Relaxed surfaces of MnCd (Pm-3m)

Miller indices refer to the conventional cell with roughly a = 3.3 Å. A slab's termination, or an adsorbate's site, needn't be the most stable one. Unless it was free, the lattice is the bulk crystal's, which may come from another functional.

A (110) slab (7 Cd and 7 Mn atoms, net moment 29.6 μB), relaxed in r2SCAN:
14
Lattice="3.3118 0 0 0 4.6836 0 0 0 28.4307" pbc="T T F"
Cd 1.656 2.342 7.101
Mn 0 0 7.192
Mn 0 2.342 9.473
Cd 1.656 0 9.561
Mn 0 0 11.897
Cd 1.656 2.342 11.854
Cd 1.656 0 14.215
Mn 0 2.342 14.215
Mn 0 0 16.534
Cd 1.656 2.342 16.576
Cd 1.656 0 18.87
Mn 0 2.342 18.957
Mn 0 0 21.238
Cd 1.656 2.342 21.33

A (100) slab (5 Cd and 5 Mn atoms, net moment 20.8 μB), relaxed in r2SCAN with the first 4 atoms held:
10
Lattice="3.3118 0 0 0 3.3118 0 0 0 29.283" pbc="T T F"
Mn 0 0 12.158
Cd 1.656 1.656 13.814
Mn 0 0 15.469
Cd 1.656 1.656 17.125
Cd 1.656 1.656 7.198
Mn 0 0 8.799
Cd 1.656 1.656 10.493
Mn 0 0 18.784
Cd 1.656 1.656 20.492
Mn 0 0 22.038

A (211) slab (8 Cd and 8 Mn atoms, net moment 33.5 μB), relaxed in r2SCAN with the first 8 atoms held:
16
Lattice="4.6836 0 0 0 5.7362 0 0 0 23.8442" pbc="T T F"
Mn 0 1.912 9.894
Cd 0 4.78 9.894
Mn 2.342 0 11.246
Cd 2.342 2.868 11.246
Cd 0 0.956 12.598
Mn 0 3.824 12.598
Mn 2.342 1.912 13.95
Cd 2.342 4.78 13.95
Mn 0 0.056 7.323
Cd 0 2.964 7.269
Cd 2.342 1.287 8.286
Mn 2.342 4.161 8.416
Mn 0 5.4 15.428
Cd 0 2.537 15.558
Mn 2.342 3.768 16.521
Cd 2.342 0.86 16.575
